Relaxed structures from a DFT study of F on O's site in Sc2O3 (Ia-3)

They can include metastable forms and reference structures, such as a clean host or a free molecule. Learned potentials proposed many of the starting structures, and made any amorphous part.

A periodic cell (FO95Sc64, charge -1), relaxed in DD-r2SCAN (23.5% exact exchange):
160
Lattice="0 9.7988 9.7988 -9.7988 -9.7988 0 0 -9.7988 9.7988" pbc="T T T"
O -1.558 -1.145 1.082
O -3.841 -3.385 1.159
O -6.064 -5.958 1.507
Sc -7.336 -7.347 2.43
Sc -4.542 -4.892 2.449
Sc -2.426 -2.445 2.424
Sc -0.364 -0.052 2.396
O -8.631 -8.745 3.351
O -6.059 -3.834 3.369
O -3.742 -1.067 3.39
O -5.968 -8.281 3.724
O -3.833 -6.419 3.726
O -1.067 -1.521 3.739
O -8.28 -6.081 3.814
O -3.388 -3.743 3.832
O -1.511 1.151 3.816
Sc -9.749 -7.419 4.46
Sc -4.91 -2.461 4.557
Sc -7.344 -9.456 4.893
Sc -2.448 -5.254 4.894
Sc -7.334 -4.558 4.892
Sc -2.456 -0.353 4.892
Sc -4.897 -7.352 5.238
Sc -0.007 -2.456 5.256
O -6.403 -6.084 5.944
O -8.293 -10.961 5.964
O -3.386 -8.635 5.959
O -8.763 -8.295 6.024
O -1.517 -3.742 5.965
O -3.385 1.167 5.978
F -1.107 3.243 6.019
O -1.062 -6.418 6.06
O -5.965 -3.415 6.063
O -3.84 -1.516 6.062
O -8.631 -3.857 6.312
O -8.64 -13.638 6.425
O -6.065 -8.759 6.383
O -3.73 -5.97 6.401
O -1.173 -1.067 6.411
Sc -7.361 -12.251 7.348
Sc -9.46 -9.806 7.339
Sc -4.559 -9.794 7.348
Sc -7.334 -7.376 7.341
Sc -2.456 -7.354 7.35
Sc -5.237 -4.903 7.347
Sc -0.356 -4.905 7.347
Sc -2.452 -2.456 7.35
Sc -4.58 -0.034 7.345
Sc -2.529 2.441 7.423
Sc -7.452 -2.554 7.456
Sc -0.182 5.126 7.618
O -8.667 -6.118 8.176
O -8.638 -15.76 8.278
O -6.082 -10.865 8.279
O -1.173 -8.732 8.28
O -3.707 -3.841 8.278
O -6.071 -1.071 8.309
O -1.191 1.074 8.27
O -8.751 -11.326 8.629
O -3.848 -8.275 8.628
O -5.99 -6.414 8.613
O -1.062 -3.39 8.637
O -8.751 -1.411 8.636
O -3.855 1.509 8.642
O -6.436 -13.538 8.729
O -3.429 -10.951 8.721
O -8.3 -8.679 8.716
O -1.515 -6.063 8.729
O -3.382 -1.16 8.725
O -1.513 3.773 8.696
O -1.25 6.555 8.685
O -6.314 -3.741 8.751
Sc -4.913 -12.245 9.442
Sc -0.007 -7.354 9.441
Sc -0.007 2.443 9.419
Sc -4.899 -2.446 9.456
Sc -7.514 -5.147 9.672
Sc -7.36 -15.051 9.789
Sc -7.36 -10.158 9.794
Sc -2.46 -9.462 9.799
Sc -2.453 -4.554 9.795
Sc -7.356 -0.338 9.796
Sc -2.454 0.336 9.806
Sc -2.469 5.274 9.796
Sc -4.938 -7.323 10.139
Sc -9.665 -2.613 10.055
Sc -0.001 -2.46 10.146
Sc -4.909 2.458 10.158
O -8.291 -13.543 10.854
O -6.425 -8.644 10.852
O -8.761 -6.413 10.932
O -3.385 -6.06 10.861
O -1.519 -1.173 10.855
O -6.407 1.174 10.859
O -1.074 1.498 10.95
O -3.39 3.733 10.857
O -8.738 -16.213 10.956
O -5.971 -11.315 10.957
O -1.072 -8.276 10.956
O -8.181 -3.761 11.029
O -3.831 -3.388 10.966
O -5.953 -1.499 10.979
O -8.644 -10.873 11.306
O -3.75 -8.721 11.314
O -6.055 -5.984 11.336
O -1.166 -3.846 11.316
O -8.624 -1.082 11.308
O -3.736 1.065 11.307
O -1.146 5.941 11.31
Sc -9.45 -14.699 12.248
Sc -7.35 -12.253 12.243
Sc -5.253 -9.799 12.245
Sc -2.464 -7.353 12.24
Sc -7.348 -7.331 12.213
Sc -4.583 -4.909 12.228
Sc -2.454 -2.452 12.24
Sc -5.245 -0.001 12.245
Sc -0.35 -0.003 12.246
Sc -2.441 2.453 12.239
Sc -9.434 -4.902 12.256
Sc -7.352 -2.433 12.28
O -8.642 -8.741 13.179
O -1.158 -5.965 13.241
O -6.052 -3.828 13.215
O -3.734 -1.07 13.172
O -1.164 3.822 13.189
O -8.737 -13.191 13.501
O -5.969 -8.294 13.531
O -3.837 -6.404 13.535
O -1.07 -1.52 13.521
O -6.419 -10.971 13.627
O -8.284 -6.069 13.631
O -3.381 -3.732 13.642
O -8.735 -3.384 13.581
O -1.517 1.158 13.623
O -6.393 -1.148 13.658
Sc -9.795 -7.355 14.341
Sc -4.909 -2.444 14.349
Sc -7.363 -9.472 14.699
Sc -2.481 -5.198 14.682
Sc -7.352 -4.551 14.699
Sc -2.454 -0.35 14.692
Sc -4.905 -7.359 15.035
Sc -0.004 -2.465 15.031
O -8.319 -10.976 15.758
O -6.403 -6.069 15.757
O -1.498 -3.782 15.798
O -3.864 -1.493 15.843
O -8.73 -8.282 15.853
O -5.971 -3.386 15.867
O -6.066 -8.741 16.205
O -3.714 -5.962 16.207
O -1.187 -1.074 16.19
Sc -9.461 -9.803 17.135
Sc -7.355 -7.356 17.142
Sc -5.266 -4.899 17.146
Sc -2.495 -2.457 17.123
O -3.791 -3.838 18.076
O -5.964 -6.415 18.432
O -8.282 -8.605 18.531

A periodic cell (FO95Sc64, charge +1), relaxed in r2SCAN:
160
Lattice="0 9.8338 9.8338 -9.8338 -9.8338 0 0 -9.8338 9.8338" pbc="T T T"
O -1.518 -1.166 1.07
O -3.849 -3.398 1.168
O -6.087 -5.991 1.526
Sc -7.369 -7.377 2.457
Sc -4.564 -4.917 2.458
Sc -2.461 -2.461 2.458
Sc -0.354 -0.005 2.462
O -6.087 -3.853 3.4
O -3.751 -1.066 3.398
O -8.669 -8.769 3.471
O -5.973 -8.329 3.74
O -3.853 -6.438 3.747
O -3.399 -3.748 3.849
O -1.072 -1.513 3.753
O -1.53 1.176 3.843
O -8.324 -6.088 3.852
Sc -0.064 2.515 4.484
Sc -4.918 -2.46 4.562
Sc -7.314 -9.535 4.868
Sc -2.458 -5.269 4.916
Sc -7.379 -4.561 4.92
Sc -2.471 -0.355 4.917
Sc -4.915 -7.372 5.264
Sc -0.005 -2.456 5.267
O -8.333 -10.945 6.007
O -3.418 -8.665 5.984
O -6.451 -6.094 5.999
O -1.516 -3.745 5.981
O -3.396 1.168 5.984
F -8.804 -8.275 6.106
O -1.072 -6.434 6.087
O -5.984 -3.399 6.085
O -3.852 -1.52 6.085
O -1.038 3.37 6.072
O -8.663 -13.665 6.434
O -6.129 -8.77 6.428
O -3.756 -5.982 6.432
O -8.664 -3.849 6.439
O -1.174 -1.071 6.446
Sc -7.359 -12.301 7.373
Sc -4.569 -9.839 7.376
Sc -2.463 -7.373 7.375
Sc -5.261 -4.893 7.368
Sc -0.352 -4.915 7.376
Sc -7.378 -2.453 7.379
Sc -2.467 -2.465 7.376
Sc -4.566 0 7.376
Sc -2.46 2.451 7.376
Sc -0.344 4.918 7.375
Sc -9.508 -9.928 7.459
Sc -7.285 -7.339 7.459
O -8.665 -15.814 8.316
O -6.09 -10.901 8.317
O -1.174 -8.765 8.314
O -8.645 -5.996 8.31
O -3.748 -3.85 8.315
O -6.086 -1.066 8.317
O -1.16 1.058 8.312
O -8.775 -11.373 8.677
O -8.312 -8.68 8.722
O -3.861 -8.317 8.664
O -5.967 -6.43 8.675
O -1.07 -3.396 8.669
O -8.768 -1.517 8.669
O -3.843 1.521 8.664
O -1.062 6.432 8.665
O -6.438 -13.581 8.764
O -3.4 -11.002 8.763
O -1.522 -6.084 8.765
O -6.434 -3.748 8.768
O -3.398 -1.169 8.767
O -1.506 3.742 8.759
Sc -4.913 -12.296 9.483
Sc -9.831 -7.377 9.478
Sc -0.002 -7.376 9.48
Sc -4.916 -2.456 9.484
Sc -7.374 -15.108 9.832
Sc -7.365 -10.19 9.847
Sc -2.457 -9.484 9.828
Sc -2.458 -4.565 9.833
Sc -7.377 -0.35 9.832
Sc -2.46 0.35 9.837
Sc -2.455 5.266 9.833
Sc -7.377 -5.253 9.853
Sc -4.908 -7.382 10.201
Sc -0.008 -2.471 10.204
Sc -4.915 2.461 10.184
Sc -0.005 7.381 10.187
O -8.313 -13.586 10.904
O -6.444 -8.663 10.895
O -3.4 -6.088 10.9
O -8.316 -3.743 10.903
O -1.519 -1.172 10.903
O -6.437 1.168 10.903
O -3.397 3.747 10.898
O -8.763 -16.278 11.008
O -5.985 -11.352 11.003
O -1.066 -8.316 11.007
O -8.768 -6.431 10.999
O -3.848 -3.4 11.004
O -5.983 -1.52 11.004
O -1.063 1.518 10.999
O -3.745 1.065 11.348
O -8.665 -10.903 11.352
O -3.753 -8.77 11.351
O -6.087 -5.982 11.352
O -1.167 -3.855 11.357
O -8.662 -1.058 11.364
O -1.169 5.986 11.353
Sc -9.469 -14.739 12.281
Sc -7.373 -12.292 12.297
Sc -5.274 -9.837 12.298
Sc -7.38 -7.373 12.297
Sc -2.48 -7.384 12.278
Sc -9.488 -4.917 12.297
Sc -4.566 -4.917 12.291
Sc -7.376 -2.468 12.283
Sc -2.457 -2.458 12.294
Sc -5.251 -0.004 12.272
Sc -0.352 0.001 12.296
Sc -2.455 2.46 12.291
O -8.666 -8.765 13.232
O -1.174 -5.983 13.217
O -6.084 -3.849 13.232
O -3.747 -1.074 13.232
O -1.171 3.85 13.231
O -8.765 -13.233 13.584
O -5.985 -8.314 13.58
O -3.851 -6.436 13.581
O -8.766 -3.39 13.583
O -1.067 -1.52 13.584
O -6.438 -11.003 13.684
O -8.318 -6.082 13.684
O -3.394 -3.753 13.688
O -6.428 -1.177 13.685
O -1.522 1.169 13.685
Sc -4.901 -2.472 14.4
Sc -0.002 2.458 14.401
Sc -7.376 -4.564 14.75
Sc -7.378 -9.481 14.753
Sc -2.469 -5.267 14.756
Sc -2.459 -0.352 14.752
Sc -4.92 -7.377 15.102
Sc -0.001 -2.457 15.105
O -8.317 -11.002 15.82
O -6.431 -6.082 15.819
O -1.516 -3.761 15.822
O -8.768 -8.313 15.92
O -5.984 -3.393 15.92
O -3.851 -1.521 15.92
O -6.086 -8.765 16.269
O -3.737 -5.985 16.271
O -1.171 -1.07 16.27
Sc -9.483 -9.832 17.209
Sc -7.377 -7.376 17.208
Sc -5.267 -4.92 17.212
Sc -2.457 -2.461 17.21
O -3.746 -3.852 18.15
O -5.982 -6.435 18.5
O -8.317 -8.663 18.601

A periodic cell (FO95Sc64, net moment 1 μB), relaxed in r2SCAN:
160
Lattice="0 9.8338 9.8338 -9.8338 -9.8338 0 0 -9.8338 9.8338" pbc="T T T"
O -1.517 -1.167 1.075
O -3.856 -3.398 1.17
O -6.088 -5.98 1.521
Sc -7.379 -7.376 2.465
Sc -4.553 -4.926 2.45
Sc -2.462 -2.45 2.457
Sc -0.356 0.004 2.462
O -8.67 -8.762 3.398
O -6.079 -3.864 3.398
O -3.757 -1.069 3.409
O -5.988 -8.312 3.737
O -3.856 -6.432 3.742
O -1.073 -1.519 3.752
O -8.322 -6.081 3.854
O -3.403 -3.746 3.851
O -1.525 1.169 3.853
Sc -4.905 -2.459 4.579
Sc -0.002 2.453 4.574
Sc -7.382 -9.488 4.922
Sc -2.463 -5.265 4.918
Sc -7.383 -4.58 4.942
Sc -2.459 -0.349 4.919
Sc -4.921 -7.376 5.265
Sc -0.006 -2.46 5.269
O -8.33 -11.016 5.995
O -3.4 -8.659 5.988
O -6.429 -6.088 5.987
O -1.529 -3.747 5.988
O -3.401 1.165 5.991
O -8.773 -8.329 6.093
O -1.054 -6.426 6.076
O -5.988 -3.397 6.084
O -3.854 -1.521 6.094
O -1.072 3.397 6.089
O -8.678 -13.704 6.423
O -6.088 -8.77 6.393
O -3.741 -5.978 6.428
O -8.667 -3.851 6.433
O -1.177 -1.069 6.444
Sc -7.392 -12.329 7.374
Sc -9.493 -9.834 7.384
Sc -4.591 -9.771 7.442
Sc -7.335 -7.413 7.418
Sc -2.443 -7.376 7.369
Sc -5.267 -4.918 7.376
Sc -0.352 -4.929 7.366
Sc -7.374 -2.459 7.381
Sc -2.468 -2.46 7.372
Sc -4.566 0.002 7.385
Sc -2.462 2.459 7.377
Sc -0.352 4.915 7.379
O -6.046 -11.024 8.205
O -8.663 -15.821 8.314
O -1.144 -8.766 8.313
O -8.668 -5.978 8.327
O -3.746 -3.85 8.317
O -6.084 -1.067 8.319
O -1.186 1.068 8.321
O -8.73 -11.329 8.715
O -3.76 -8.258 8.672
O -5.979 -6.393 8.667
O -1.06 -3.396 8.659
O -8.766 -1.521 8.668
O -3.854 1.516 8.671
O -1.07 6.438 8.668
O -6.441 -13.617 8.769
O -3.399 -10.992 8.781
O -8.367 -8.65 8.772
O -1.504 -6.081 8.762
O -6.438 -3.735 8.77
O -3.391 -1.172 8.779
O -1.529 3.753 8.766
Sc -9.832 -17.21 9.483
Sc -4.912 -12.316 9.462
Sc -4.92 -2.46 9.486
Sc -0.007 2.474 9.485
Sc -7.174 -10.078 9.651
Sc -7.376 -15.112 9.831
Sc -2.451 -9.472 9.835
Sc -7.38 -5.261 9.837
Sc -2.479 -4.591 9.838
Sc -7.376 -0.355 9.839
Sc -2.458 0.353 9.833
Sc -2.456 5.276 9.829
Sc -0.027 -2.497 10.131
Sc -4.976 -7.446 10.151
Sc -4.925 2.451 10.188
Sc -0.002 7.379 10.19
O -8.321 -13.548 10.895
O -3.403 -6.093 10.9
O -8.321 -3.743 10.904
O -1.454 -1.162 10.9
O -6.441 1.17 10.903
O -3.402 3.75 10.896
O -8.771 -16.255 11.007
O -6.017 -11.344 10.967
O -6.492 -8.671 10.991
O -1.068 -8.31 11.006
O -8.778 -6.429 11.014
O -3.849 -3.397 11.003
O -5.986 -1.519 11.005
O -1.081 1.529 11.016
O -1.173 -3.856 11.34
F -8.667 -10.888 11.435
O -3.766 -8.784 11.351
O -6.098 -5.993 11.355
O -8.666 -1.064 11.357
O -3.75 1.064 11.355
O -1.176 5.987 11.356
Sc -9.49 -14.751 12.297
Sc -7.297 -12.371 12.308
Sc -5.288 -9.836 12.299
Sc -7.381 -7.364 12.307
Sc -2.478 -7.375 12.283
Sc -9.49 -4.913 12.294
Sc -4.571 -4.934 12.282
Sc -7.376 -2.46 12.297
Sc -2.462 -2.467 12.293
Sc -5.274 -0.002 12.297
Sc -2.476 2.475 12.288
Sc -0.433 0.058 12.354
O -8.691 -8.792 13.226
O -1.174 -5.982 13.232
O -6.089 -3.855 13.228
O -3.748 -1.072 13.226
O -1.178 3.85 13.23
O -8.752 -13.218 13.572
O -5.997 -8.326 13.607
O -3.858 -6.441 13.584
O -8.77 -3.398 13.582
O -1.074 -1.512 13.586
O -6.448 -11.024 13.671
O -8.333 -6.09 13.699
O -3.394 -3.751 13.676
O -6.438 -1.173 13.688
O -1.544 1.174 13.69
Sc -4.918 -2.462 14.407
Sc -0.003 2.468 14.405
Sc -7.376 -4.571 14.747
Sc -7.381 -9.489 14.757
Sc -2.461 -5.27 14.751
Sc -2.491 -0.364 14.782
Sc -4.92 -7.382 15.108
Sc -0.002 -2.457 15.105
O -8.314 -11.008 15.819
O -6.439 -6.098 15.818
O -1.519 -3.746 15.816
O -8.767 -8.319 15.914
O -5.991 -3.423 15.914
O -3.849 -1.527 15.919
O -6.09 -8.779 16.277
O -3.751 -5.988 16.27
O -1.167 -1.067 16.273
Sc -9.477 -9.837 17.214
Sc -7.376 -7.383 17.21
Sc -5.274 -4.929 17.205
Sc -2.469 -2.446 17.207
O -3.749 -3.854 18.145
O -5.989 -6.451 18.501
O -8.308 -8.666 18.603

A periodic cell (FO95Sc64, charge -1), relaxed in r2SCAN:
160
Lattice="0 9.8338 9.8338 -9.8338 -9.8338 0 0 -9.8338 9.8338" pbc="T T T"
O -1.563 -1.152 1.081
O -3.856 -3.396 1.165
O -6.087 -5.977 1.513
Sc -7.362 -7.372 2.439
Sc -2.436 -2.453 2.434
Sc -0.368 -0.05 2.407
Sc -4.556 -4.91 2.458
O -8.661 -8.778 3.363
O -6.082 -3.849 3.379
O -3.753 -1.068 3.402
O -5.987 -8.31 3.736
O -3.849 -6.443 3.738
O -8.309 -6.104 3.83
O -3.4 -3.755 3.848
O -1.069 -1.527 3.751
O -1.517 1.156 3.832
Sc -9.782 -7.446 4.475
Sc -4.928 -2.471 4.572
Sc -7.37 -9.489 4.911
Sc -2.457 -5.275 4.911
Sc -7.36 -4.572 4.91
Sc -2.465 -0.356 4.91
Sc -4.915 -7.378 5.259
Sc -0.007 -2.465 5.275
O -8.322 -11.002 5.983
O -3.398 -8.665 5.979
O -8.796 -8.324 6.048
O -6.428 -6.107 5.965
O -1.523 -3.753 5.984
O -3.395 1.174 5.996
F -1.097 3.264 6.049
O -1.064 -6.441 6.083
O -5.981 -3.429 6.083
O -3.856 -1.522 6.086
O -8.662 -3.872 6.339
O -8.669 -13.688 6.447
O -6.09 -8.792 6.408
O -3.742 -5.989 6.425
O -1.178 -1.068 6.435
Sc -7.387 -12.295 7.374
Sc -9.493 -9.841 7.365
Sc -4.573 -9.83 7.375
Sc -7.362 -7.4 7.37
Sc -2.465 -7.382 7.376
Sc -5.257 -4.92 7.372
Sc -0.359 -4.923 7.373
Sc -2.461 -2.465 7.376
Sc -4.595 -0.035 7.372
Sc -7.477 -2.562 7.479
Sc -2.541 2.448 7.451
Sc -0.2 5.137 7.629
O -8.698 -6.127 8.209
O -8.667 -15.815 8.307
O -6.105 -10.902 8.309
O -1.178 -8.767 8.309
O -3.72 -3.857 8.307
O -6.092 -1.07 8.34
O -1.197 1.077 8.299
O -6.008 -6.439 8.645
O -8.785 -11.366 8.659
O -3.863 -8.305 8.657
O -1.064 -3.402 8.666
O -8.784 -1.422 8.666
O -3.871 1.516 8.671
O -1.52 3.786 8.728
O -1.244 6.576 8.716
O -6.459 -13.585 8.762
O -3.44 -10.992 8.755
O -8.329 -8.705 8.75
O -1.521 -6.087 8.762
O -6.343 -3.754 8.783
O -3.392 -1.166 8.758
Sc -4.931 -12.289 9.474
Sc -0.006 -7.381 9.473
Sc -4.918 -2.455 9.488
Sc -0.01 2.454 9.451
Sc -7.528 -5.181 9.712
Sc -7.386 -15.106 9.824
Sc -7.387 -10.195 9.829
Sc -2.468 -9.494 9.834
Sc -2.462 -4.569 9.83
Sc -7.381 -0.34 9.83
Sc -2.463 0.338 9.842
Sc -2.477 5.295 9.834
Sc -9.706 -2.61 10.105
Sc -4.953 -7.351 10.178
Sc -0.001 -2.469 10.184
Sc -4.927 2.467 10.197
O -8.32 -13.589 10.89
O -6.447 -8.673 10.889
O -3.396 -6.084 10.897
O -1.525 -1.179 10.892
O -6.431 1.179 10.896
O -3.402 3.745 10.895
O -8.772 -16.271 10.997
O -5.99 -11.355 10.998
O -1.074 -8.304 10.997
O -8.791 -6.439 10.973
O -3.848 -3.4 11.006
O -5.974 -1.506 11.02
O -1.075 1.504 10.991
O -8.214 -3.774 11.055
O -8.673 -10.909 11.347
O -8.656 -1.082 11.35
O -3.748 1.066 11.348
O -3.761 -8.755 11.355
O -6.078 -6.002 11.376
O -1.172 -3.862 11.357
O -1.151 5.964 11.353
Sc -9.483 -14.752 12.291
Sc -7.376 -12.297 12.287
Sc -5.273 -9.835 12.29
Sc -7.373 -7.358 12.258
Sc -2.472 -7.379 12.285
Sc -9.466 -4.921 12.298
Sc -4.597 -4.927 12.272
Sc -2.463 -2.46 12.282
Sc -7.38 -2.444 12.32
Sc -5.266 -0.001 12.288
Sc -0.352 -0.002 12.29
Sc -2.451 2.461 12.284
O -8.671 -8.775 13.225
O -3.747 -1.073 13.218
O -1.17 3.837 13.235
O -1.164 -5.984 13.288
O -6.076 -3.845 13.26
O -8.77 -13.237 13.548
O -5.987 -8.324 13.577
O -3.854 -6.429 13.58
O -8.769 -3.396 13.624
O -1.072 -1.526 13.567
O -6.443 -11.013 13.678
O -8.312 -6.092 13.681
O -3.392 -3.744 13.693
O -6.418 -1.155 13.708
O -1.523 1.163 13.675
Sc -9.83 -7.382 14.39
Sc -4.928 -2.452 14.399
Sc -2.491 -5.218 14.732
Sc -2.464 -0.354 14.745
Sc -7.39 -9.504 14.752
Sc -7.378 -4.566 14.751
Sc -4.922 -7.385 15.09
Sc -0.004 -2.472 15.085
O -8.351 -11.015 15.809
O -6.426 -6.092 15.81
O -8.763 -8.31 15.912
O -1.504 -3.794 15.853
O -5.991 -3.397 15.925
O -3.881 -1.499 15.902
O -1.194 -1.075 16.248
O -6.09 -8.775 16.264
O -3.725 -5.98 16.264
Sc -9.493 -9.839 17.196
Sc -7.381 -7.383 17.203
Sc -5.285 -4.916 17.207
Sc -2.502 -2.466 17.185
O -3.801 -3.854 18.14
O -5.983 -6.438 18.496
O -8.311 -8.636 18.599
